Relaxed point defects in KInCr2O8 (R-3)

Each is one defect in a periodic cell, named by the atoms that it adds and removes. Nearby atoms may have rearranged, and its site needn't be the most stable one. Unless it was free, the lattice is the bulk crystal's, which may come from another functional.

Cr in place of one O atom (Cr9In4K4O31, charge +1, atomic moments summing to 4.4 μB), loosely relaxed in r2SCAN:
48
Lattice="-5.1742 -2.9873 7.4141 0 5.9746 7.4141 -5.1742 2.9873 -7.4141" pbc="T T T"
K -5.212 2.997 -7.289
O -3.567 2.764 -2.5
O -5.768 4.488 -2.509
O -6.134 1.729 -2.397
Cr -5.147 3.018 -2.113
O -2.582 1.564 0.266
O -6.8 2.021 0.453
O -5.591 4.9 0.507
Cr -5.444 3.165 1.232
Cr -2.642 1.581 1.862
Cr -7.555 1.531 1.969
Cr -5.335 5.794 2.014
O -9.183 1.797 2.153
O -4.289 1.787 2.236
O -4.27 7.07 2.169
O -6.994 0.036 2.381
O -2.022 0.172 2.449
O -1.731 2.859 2.395
O -6.875 6.075 2.544
O -4.528 4.348 2.61
O -6.661 2.864 2.7
In -2.643 7.38 3.564
In -2.667 -1.442 3.733
In -5.131 3.016 4.185
O -6.091 -1.382 4.885
O -3.721 -0.025 4.915
O -8.581 3.235 4.893
O -0.906 4.426 4.921
O -3.268 5.779 4.888
O -8.55 5.964 5.033
O -6.022 1.357 5.106
O -3.275 3.068 5.09
O -6.213 4.529 5.196
Cr -5.276 -0.089 5.483
Cr -2.447 4.475 5.487
Cr -7.843 4.564 5.547
O -5.216 -0.195 7.08
O -7.988 4.499 7.142
O -2.411 4.569 7.087
K -2.96 1.504 7.279
K -5.057 5.837 7.332
K -7.625 1.655 7.392
O -5.178 3.05 7.681
Cr -5.166 3.03 9.294
O -4.381 1.665 9.794
O -6.737 2.985 9.806
O -4.382 4.378 9.83
In -5.104 0.039 10.987

Cr in place of one O atom (Cr9In4K4O31, charge +5, atomic moments summing to 2.7 μB), loosely relaxed in r2SCAN:
48
Lattice="-5.1742 -2.9873 7.4141 0 5.9746 7.4141 -5.1742 2.9873 -7.4141" pbc="T T T"
In -2.826 1.673 -3.698
In -5.208 5.807 -3.609
O -5.966 1.599 -2.296
O -3.627 3.014 -2.293
O -6.014 4.352 -2.345
Cr -5.212 3.003 -1.784
O -5.232 3.034 -0.198
K -5.208 0.039 -0.056
K -2.63 4.332 -0.037
O -5.106 6.004 0.215
K -10.275 0.24 0.34
O -7.557 1.456 0.582
O -2.902 1.533 0.584
Cr -5.087 6.015 1.796
Cr -2.742 1.46 2.154
Cr -7.557 1.589 2.158
O -4.255 4.677 2.347
O -4.34 7.42 2.331
O -6.659 5.958 2.352
O -1.958 0.077 2.512
O -9.141 1.546 2.636
O -1.828 2.746 2.611
O -6.818 2.978 2.586
O -6.676 0.249 2.879
O -4.355 1.456 2.918
In -7.457 7.311 3.716
In -5.092 3.416 3.775
Cr -5.143 0.29 4.228
O -5.979 -1.254 4.746
O -3.686 -0.177 4.753
O -0.853 4.579 4.964
O -8.676 5.948 5.018
O -8.639 3.196 5.051
O -3.4 3.321 5.07
O -6.277 4.559 5.088
O -3.214 6.005 5.065
O -5.684 1.43 5.176
Cr -7.851 4.511 5.608
Cr -2.513 4.619 5.572
O -7.855 4.514 7.186
O -2.471 4.613 7.151
K -2.564 1.515 7.357
O -5.28 3.107 7.63
Cr -5.211 2.903 9.191
O -4.658 1.425 9.647
O -6.622 3.12 10.092
O -4.263 4.031 10.103
Cr -5.218 3.146 11.646

Cr in place of one O atom (Cr9In4K4O31, charge -1, atomic moments summing to 0.8 μB), loosely relaxed in r2SCAN:
48
Lattice="-5.1742 -2.9873 7.4141 0 5.9746 7.4141 -5.1742 2.9873 -7.4141" pbc="T T T"
In -7.662 1.55 -3.697
O -5.936 1.678 -2.453
O -5.941 4.417 -2.467
O -3.59 3.046 -2.435
Cr -5.168 3.053 -1.928
O -5.184 3.054 -0.326
K -5.227 0.082 -0.068
O -7.739 1.641 0.3
K -5.167 8.809 0.326
O -2.77 1.543 0.379
O -5.11 5.899 0.373
Cr -7.751 1.543 1.902
Cr -2.619 1.538 1.97
Cr -5.128 5.918 1.979
O -7.046 0.102 2.337
O -1.846 0.135 2.421
O -9.326 1.568 2.429
O -1.715 2.856 2.436
O -6.903 2.825 2.503
O -4.461 4.515 2.523
O -6.706 6.069 2.463
O -4.255 7.237 2.491
O -4.143 1.579 2.594
In -10.326 3.017 3.7
In -7.734 -1.378 3.755
In -5.208 2.97 3.873
O -5.948 1.282 4.907
O -3.388 3.269 4.949
O -8.668 5.944 4.879
O -3.543 -0.131 5.005
O -8.686 3.164 5.004
O -6.233 4.454 4.979
O -0.874 4.675 4.999
O -3.23 6.055 5.109
Cr -5.202 -0.186 5.337
Cr -7.816 4.521 5.55
Cr -2.556 4.58 5.59
O -5.546 -0.661 6.823
O -2.489 4.495 7.198
O -7.914 4.628 7.15
K -7.749 1.437 7.267
K -2.511 1.511 7.271
O -5.357 3.224 7.534
Cr -5.12 2.93 9.092
O -4.467 1.467 9.568
O -6.58 3.059 10.099
O -4.346 4.192 10.073
Cr -5.249 3.238 11.582

Cr in place of one In atom (Cr9In3K4O32, charge +3), relaxed in r2SCAN:
48
Lattice="-5.1742 -2.9873 7.4141 0 5.9746 7.4141 -5.1742 2.9873 -7.4141" pbc="T T T"
In -7.759 1.498 -3.7
In -2.589 1.493 -3.693
O -6.018 1.651 -2.504
O -3.595 2.921 -2.497
O -5.905 4.381 -2.521
Cr -5.175 2.988 -1.981
O -5.182 2.997 -0.383
K -5.153 0.004 0.009
K -7.769 4.461 0.011
K -2.601 4.496 0.01
O -7.639 1.568 0.345
O -2.726 1.534 0.352
O -5.154 5.841 0.356
Cr -7.666 1.478 1.932
Cr -2.621 1.577 1.937
Cr -5.228 5.903 1.943
O -7.035 0.035 2.375
O -9.211 1.642 2.435
O -1.679 2.85 2.352
O -6.798 6.078 2.375
O -1.972 0.167 2.451
O -4.328 7.167 2.455
O -4.202 1.854 2.584
O -6.631 2.713 2.57
O -4.673 4.392 2.578
Cr -5.175 2.987 3.604
In -0.002 2.987 3.709
O -5.686 1.583 4.636
O -3.716 3.244 4.646
O -6.137 4.122 4.63
O -6.019 -1.178 4.97
O -3.552 -0.071 5.019
O -8.643 3.115 5.029
O -1.158 4.332 4.965
O -8.357 5.799 4.962
O -3.348 5.916 5.022
Cr -5.134 0.134 5.396
Cr -7.668 4.378 5.395
Cr -2.732 4.448 5.401
O -5.234 0.315 6.97
O -2.829 4.273 6.976
O -7.457 4.383 6.968
O -5.173 2.988 7.827
Cr -5.175 2.991 9.421
O -4.437 1.597 9.95
O -6.755 3.051 9.939
O -4.332 4.331 9.942
K -5.18 2.985 14.725

Cr in place of one In atom (Cr9In3K4O32, charge +2, atomic moments summing to 0.9 μB), loosely relaxed in r2SCAN:
48
Lattice="-5.1742 -2.9873 7.4141 0 5.9746 7.4141 -5.1742 2.9873 -7.4141" pbc="T T T"
O -6.018 1.649 -2.505
O -3.599 2.924 -2.505
O -5.91 4.377 -2.527
Cr -5.176 2.988 -1.988
O -5.179 3 -0.39
K -7.765 4.47 -0.003
K -2.599 4.492 -0.001
O -2.731 1.533 0.349
O -7.634 1.592 0.358
O -5.138 5.821 0.366
Cr -7.657 1.498 1.949
Cr -2.635 1.584 1.938
Cr -5.221 5.895 1.956
O -1.677 2.853 2.343
O -7.035 0.04 2.375
O -9.217 1.637 2.445
O -6.798 6.083 2.372
O -1.986 0.171 2.455
O -4.331 7.184 2.45
O -4.208 1.861 2.561
O -6.678 2.751 2.572
O -4.653 4.431 2.619
Cr -5.175 2.985 3.638
In -2.587 -1.492 3.704
O -5.699 1.543 4.658
O -3.671 3.217 4.705
O -6.141 4.111 4.716
O -6.021 -1.2 4.946
O -1.139 4.335 4.935
O -8.357 5.798 4.941
O -3.553 -0.095 5.022
O -8.661 3.115 5.038
O -3.328 5.924 5.004
Cr -5.139 0.113 5.397
Cr -7.681 4.378 5.411
Cr -2.715 4.451 5.394
O -5.246 0.257 6.979
O -2.779 4.308 6.979
O -7.52 4.409 6.994
K -5.162 5.977 7.405
O -5.167 2.984 7.793
Cr -5.171 2.991 9.389
O -4.436 1.599 9.921
O -6.75 3.052 9.904
O -4.329 4.33 9.91
In -5.173 -0.001 11.109
In -7.763 4.481 11.114
K -5.174 2.98 14.765

In in place of one O atom (Cr8In5K4O31, charge +1, atomic moments summing to 1.8 μB), loosely relaxed in r2SCAN:
48
Lattice="-5.1742 -2.9873 7.4141 0 5.9746 7.4141 -5.1742 2.9873 -7.4141" pbc="T T T"
K -5.166 2.987 -7.36
O -3.556 2.873 -2.492
O -6.141 1.699 -2.396
O -5.933 4.472 -2.391
Cr -5.149 3.027 -2.099
O -5.267 5.661 0.341
O -7.438 1.569 0.352
O -2.866 1.79 0.351
In -5.15 2.954 0.724
Cr -5.224 5.887 1.947
Cr -7.67 1.481 1.957
Cr -2.628 1.586 1.955
O -1.951 0.118 2.31
O -9.266 1.648 2.356
O -4.297 7.194 2.36
O -7.035 0.051 2.47
O -4.229 1.7 2.508
O -6.728 2.791 2.479
O -1.712 2.849 2.483
O -4.546 4.419 2.463
O -6.775 6.04 2.477
In -2.584 -1.442 3.692
In -10.318 2.982 3.716
In -2.593 7.407 3.685
In -5.169 2.978 3.996
O -3.658 -0.052 4.932
O -8.577 3.179 4.943
O -3.319 5.837 4.943
O -8.518 5.908 4.939
O -6.037 -1.388 4.961
O -0.969 4.455 4.952
O -5.967 1.351 5.076
O -3.369 3.134 5.078
O -6.194 4.469 5.074
Cr -5.207 -0.071 5.505
Cr -7.806 4.537 5.498
Cr -2.519 4.503 5.51
O -5.154 -0.13 7.107
O -7.886 4.535 7.101
O -2.486 4.574 7.11
K -2.839 1.593 7.31
K -7.504 1.69 7.348
K -5.163 5.672 7.316
O -5.138 2.977 7.758
Cr -5.153 2.981 9.372
O -4.406 1.604 9.89
O -6.736 3.009 9.855
O -4.347 4.331 9.883

In in place of one O atom (Cr8In5K4O31, charge +3), loosely relaxed in r2SCAN:
48
Lattice="-5.1742 -2.9873 7.4141 0 5.9746 7.4141 -5.1742 2.9873 -7.4141" pbc="T T T"
O -6.084 1.731 -2.36
O -5.809 4.403 -2.371
O -3.63 2.825 -2.349
Cr -5.176 2.989 -1.947
O -7.656 1.404 0.334
O -2.557 1.617 0.333
O -5.3 5.927 0.335
In -5.173 2.992 0.817
Cr -7.733 1.441 1.932
Cr -2.552 1.546 1.931
Cr -5.234 5.978 1.934
O -4.213 1.752 2.333
O -6.725 2.778 2.336
O -4.584 4.439 2.345
O -9.277 1.639 2.446
O -4.293 7.218 2.45
O -7.096 0.048 2.517
O -1.946 0.119 2.462
O -1.663 2.803 2.5
O -6.763 6.123 2.507
In -2.725 -1.479 3.707
In -10.269 3.104 3.704
In -2.529 7.342 3.709
In -5.172 2.984 3.939
O -6.026 -1.38 4.986
O -3.629 -0.04 4.971
O -5.969 1.353 4.997
O -3.367 3.111 5.007
O -8.568 3.159 4.964
O -0.97 4.434 4.981
O -6.187 4.481 5.009
O -3.332 5.832 4.955
O -8.528 5.902 4.974
Cr -5.204 -0.04 5.5
Cr -7.781 4.523 5.497
Cr -2.541 4.474 5.497
O -5.185 -0.045 7.097
O -7.806 4.512 7.094
O -2.543 4.505 7.094
K -2.91 1.629 7.338
K -7.477 1.71 7.333
K -5.134 5.627 7.331
O -5.168 2.988 7.741
Cr -5.171 2.992 9.348
O -6.747 2.949 9.848
O -4.345 1.653 9.859
O -4.422 4.38 9.851
K -5.172 2.987 14.775

In in place of one O atom (Cr8In5K4O31, charge +5), loosely relaxed in r2SCAN:
48
Lattice="-5.1742 -2.9873 7.4141 0 5.9746 7.4141 -5.1742 2.9873 -7.4141" pbc="T T T"
In -2.846 1.707 -3.734
In -5.22 5.75 -3.555
O -5.924 1.553 -2.356
O -3.646 3.048 -2.329
O -6.067 4.289 -2.327
Cr -5.22 2.957 -1.793
O -5.227 2.951 -0.205
K -2.596 4.341 -0.071
K -5.208 0.042 0.005
O -5.115 6.038 0.18
K -10.28 0.254 0.438
O -7.612 1.481 0.544
O -2.837 1.558 0.558
Cr -5.084 6.018 1.761
Cr -2.729 1.464 2.132
Cr -7.583 1.629 2.12
O -4.222 4.684 2.277
O -6.648 5.925 2.329
O -4.374 7.43 2.322
O -1.925 0.091 2.496
O -6.841 3.02 2.534
O -9.162 1.565 2.624
O -1.844 2.748 2.638
O -6.689 0.31 2.829
O -4.358 1.449 2.843
In -5.078 3.41 3.67
In -7.451 7.322 3.657
Cr -5.172 0.316 4.206
O -3.719 -0.173 4.711
O -6.102 -1.078 4.778
O -8.607 3.245 5.025
O -3.112 5.979 5.011
O -5.648 1.506 5.124
O -3.481 3.284 5.067
O -0.923 4.343 5.137
O -6.17 4.485 5.109
O -8.462 5.998 5.083
Cr -7.737 4.488 5.62
Cr -2.596 4.551 5.62
O -7.754 4.457 7.199
O -2.658 4.581 7.198
K -2.573 1.494 7.36
O -5.195 2.911 7.675
Cr -5.212 2.954 9.252
O -6.705 3.256 9.93
O -4.7 1.546 9.995
O -4.242 4.153 9.979
In -5.23 3.062 11.85

In in place of one O atom (Cr8In5K4O31, charge -1), loosely relaxed in r2SCAN:
48
Lattice="-5.1742 -2.9873 7.4141 0 5.9746 7.4141 -5.1742 2.9873 -7.4141" pbc="T T T"
O -3.568 2.861 -2.394
O -6.139 1.702 -2.325
O -5.883 4.489 -2.307
Cr -5.175 3.023 -2.054
K -10.309 -0.007 0.022
O -7.739 1.5 0.308
O -5.218 6.004 0.271
O -2.888 1.831 0.393
In -5.054 2.822 0.739
Cr -7.748 1.445 1.925
Cr -5.232 5.946 1.886
Cr -2.584 1.57 2.007
O -1.916 0.073 2.32
O -4.549 4.407 2.264
O -7.047 0.014 2.403
O -6.75 2.752 2.361
O -6.806 5.982 2.421
O -9.311 1.551 2.499
O -4.212 1.646 2.547
O -4.383 7.227 2.532
O -1.709 2.855 2.585
In -10.289 3.014 3.746
In -2.594 7.43 3.695
In -5.176 3.018 3.907
O -6.02 -1.358 4.925
O -3.631 -0.029 4.912
O -8.504 3.175 4.894
O -3.367 3.154 5.041
O -0.937 4.465 4.995
O -6.152 4.554 4.977
O -8.514 5.932 4.995
O -3.288 5.86 4.984
O -5.934 1.398 5.062
Cr -5.187 -0.039 5.492
Cr -7.758 4.546 5.493
Cr -2.507 4.498 5.531
O -5.14 -0.105 7.102
O -7.76 4.481 7.103
O -2.521 4.526 7.14
K -2.836 1.594 7.347
K -7.516 1.672 7.313
K -5.134 5.62 7.331
O -5.177 2.959 7.736
Cr -5.192 2.967 9.358
O -4.413 1.589 9.868
O -6.771 2.981 9.877
O -4.383 4.318 9.867
In -2.594 4.491 11.079

In in place of one O atom (Cr8In5K4O31, charge +2, atomic moments summing to 0.9 μB), loosely relaxed in r2SCAN:
48
Lattice="-5.1742 -2.9873 7.4141 0 5.9746 7.4141 -5.1742 2.9873 -7.4141" pbc="T T T"
In -2.607 1.475 -3.631
O -6.077 1.615 -2.376
O -5.791 4.452 -2.376
O -3.573 2.837 -2.301
Cr -5.223 2.956 -1.987
O -7.649 1.417 0.314
O -2.555 1.602 0.327
O -5.298 5.937 0.316
In -5.175 2.983 0.738
Cr -7.723 1.45 1.915
Cr -2.556 1.54 1.925
Cr -5.236 5.975 1.915
O -4.214 1.744 2.324
O -6.728 2.787 2.326
O -4.58 4.439 2.319
O -1.941 0.112 2.449
O -9.272 1.626 2.421
O -4.313 7.227 2.429
O -7.069 0.06 2.484
O -1.675 2.807 2.482
O -6.774 6.101 2.475
In -2.658 -1.481 3.745
In -10.292 3.029 3.745
In -5.165 2.991 3.9
O -6.009 -1.366 4.986
O -3.622 -0.033 4.971
O -5.95 1.369 4.983
O -3.372 3.108 4.993
O -8.543 3.162 4.954
O -0.976 4.44 4.979
O -6.172 4.476 4.998
O -3.333 5.819 4.952
O -8.525 5.889 4.98
Cr -5.195 -0.026 5.497
Cr -7.764 4.517 5.495
Cr -2.544 4.469 5.491
O -5.181 -0.025 7.097
O -7.786 4.5 7.095
O -2.551 4.495 7.092
K -2.91 1.646 7.347
K -7.496 1.68 7.306
K -5.129 5.631 7.334
O -5.199 2.993 7.807
Cr -5.199 3.003 9.417
O -4.416 1.633 9.917
O -6.771 3.034 9.923
O -4.385 4.36 9.906
K -5.17 2.99 14.778

In in place of one O atom (Cr8In5K4O31, charge +4, atomic moments summing to 0.9 μB), loosely relaxed in r2SCAN:
48
Lattice="-5.1742 -2.9873 7.4141 0 5.9746 7.4141 -5.1742 2.9873 -7.4141" pbc="T T T"
K -5.113 3.211 -6.974
In -2.836 1.673 -3.681
In -5.198 5.791 -3.545
O -5.946 1.591 -2.344
O -3.676 3.079 -2.343
O -6.075 4.337 -2.321
Cr -5.239 2.994 -1.792
O -5.236 2.985 -0.201
K -2.58 4.335 -0.092
K -5.167 0.062 0.016
O -5.131 6.035 0.226
O -7.641 1.455 0.514
O -2.787 1.579 0.526
Cr -5.104 6.019 1.81
Cr -2.661 1.513 2.107
Cr -7.586 1.602 2.093
O -4.27 4.676 2.333
O -6.669 5.977 2.377
O -4.357 7.42 2.359
O -1.856 0.137 2.488
O -6.822 2.985 2.488
O -9.157 1.574 2.623
O -1.761 2.807 2.589
O -6.696 0.265 2.768
O -4.241 1.506 2.816
In -5.068 3.336 3.716
In -7.497 7.412 3.669
Cr -5.255 0.309 4.142
O -3.798 -0.324 4.653
O -6.212 -1.109 4.881
O -5.754 1.562 5.005
O -8.567 3.213 5.03
O -3.199 5.934 5.034
O -3.418 3.249 5.084
O -0.903 4.408 5.133
O -6.137 4.485 5.121
O -8.427 5.953 5.064
Cr -7.706 4.469 5.621
Cr -2.579 4.545 5.63
O -7.738 4.451 7.203
O -2.634 4.569 7.213
K -2.624 1.473 7.336
O -5.215 2.837 7.682
Cr -5.227 2.919 9.263
O -6.721 3.199 9.938
O -4.279 4.159 9.921
O -4.646 1.555 10.031
In -5.199 3.163 11.892

One K vacancy (Cr22In11K10O88, charge -1), relaxed in r2SCAN:
131
Lattice="-10.3483 -2.9873 7.4141 -2.5871 -10.4556 -7.4141 10.3483 -8.9619 0" pbc="T T T"
Cr 5.178 -17.923 -5.511
Cr -2.59 -13.454 -5.5
Cr 2.608 -13.442 -5.491
O 3.604 -17.838 -4.968
O 0.86 -16.608 -4.976
O 6.034 -16.593 -4.994
O -1.881 -14.862 -4.959
O 3.321 -14.844 -4.971
O 1.039 -13.364 -4.971
O -1.718 -12.16 -4.957
O 3.463 -12.12 -4.97
O -4.485 -10.361 -4.969
O 0.726 -10.368 -4.985
O -1.553 -8.857 -4.971
In 2.601 -16.438 -3.721
In -5.161 -11.953 -3.735
In -0.001 -11.939 -3.731
In 5.191 -11.945 -3.702
In -2.594 -7.479 -3.736
O -5.884 -13.529 -2.451
O 6.9 -11.777 -2.451
O -1.002 -19.49 -2.438
O 1.886 -18.013 -2.446
O -0.843 -16.253 -2.447
O 4.324 -16.259 -2.442
O -3.603 -15.016 -2.44
O 1.593 -15.026 -2.449
O 6.751 -15.027 -2.449
O -0.689 -13.533 -2.445
O 4.466 -13.538 -2.446
O -8.605 -11.772 -2.45
O -3.445 -11.777 -2.442
O 1.727 -11.779 -2.446
O -6.177 -10.546 -2.448
O -1.016 -10.541 -2.44
O 4.155 -10.54 -2.444
O -3.302 -9.054 -2.444
O 1.868 -9.06 -2.441
O -0.871 -7.304 -2.445
O 1.564 -6.068 -2.441
O -0.72 -4.587 -2.445
Cr -5.175 -14.932 -1.925
Cr 0.02 -14.938 -1.93
Cr 5.182 -14.939 -1.926
Cr -7.747 -10.455 -1.93
Cr -2.588 -10.456 -1.924
Cr 2.584 -10.46 -1.924
Cr 7.759 -10.456 -1.907
Cr -0.01 -5.989 -1.924
O -2.591 -19.36 -0.323
O -10.304 -14.936 -0.318
O -5.176 -14.929 -0.322
O 0.019 -14.939 -0.326
O -7.745 -10.453 -0.327
O -2.591 -10.455 -0.32
O 2.585 -10.461 -0.321
O 7.72 -10.498 -0.314
O -5.168 -5.975 -0.323
O -0.01 -5.993 -0.321
O 5.154 -5.974 -0.323
K -5.156 -17.943 -0.009
K -0.005 -17.943 -0.001
K -7.782 -13.44 -0.009
K -2.578 -13.441 -0.006
K 2.589 -13.446 0.002
K -5.176 -8.961 -0.003
K -0.01 -8.967 0.003
K 5.197 -8.966 0.005
K -2.578 -4.465 -0.002
K 2.571 -4.461 0.003
O -7.741 -16.431 0.321
O -2.577 -16.414 0.319
O 2.582 -16.432 0.319
O 0 -11.953 0.315
O 5.161 -11.957 0.317
O -10.307 -11.914 0.312
O -5.169 -11.944 0.32
O -2.603 -7.47 0.326
O 2.589 -7.474 0.316
O 7.71 -7.456 0.31
O 0.019 -3.047 0.321
Cr -2.576 -16.418 1.922
Cr -10.344 -11.951 1.904
Cr -0.001 -11.951 1.919
Cr 5.162 -11.954 1.92
Cr -5.169 -11.945 1.923
Cr -7.768 -7.468 1.923
Cr -2.605 -7.47 1.93
Cr 2.589 -7.473 1.919
O -1.866 -17.819 2.443
O -4.151 -16.338 2.437
O -1.715 -15.103 2.443
O 0.713 -13.353 2.439
O -4.453 -13.347 2.439
O -6.74 -11.866 2.442
O -1.572 -11.865 2.438
O 3.592 -11.863 2.439
O -9.483 -10.629 2.443
O -4.311 -10.628 2.446
O 0.857 -10.631 2.434
O 6.02 -10.637 2.441
O -7.052 -8.869 2.443
O -1.897 -8.875 2.446
O 3.3 -8.876 2.441
O -9.337 -7.38 2.446
O -4.178 -7.382 2.449
O 1.018 -7.391 2.435
O -1.742 -6.155 2.447
O -6.91 -6.148 2.438
O -4.472 -4.395 2.439
O -1.583 -2.918 2.427
In 0.008 -14.928 3.734
In -7.777 -10.462 3.699
In -2.584 -10.468 3.733
In 2.577 -10.452 3.723
In -5.188 -5.968 3.718
In 0.001 -5.976 3.707
O 1.898 -12.048 4.949
O -1.032 -13.549 4.97
O -3.312 -12.038 4.987
O -6.05 -10.287 4.968
O -0.867 -10.247 4.96
O -3.625 -9.042 4.97
O -5.906 -7.563 4.967
O -0.703 -7.544 4.961
O -8.619 -5.814 4.99
O -3.446 -5.797 4.971
O -6.188 -4.57 4.969
Cr -5.195 -8.965 5.489
Cr 0.007 -8.953 5.498
Cr -7.765 -4.481 5.503
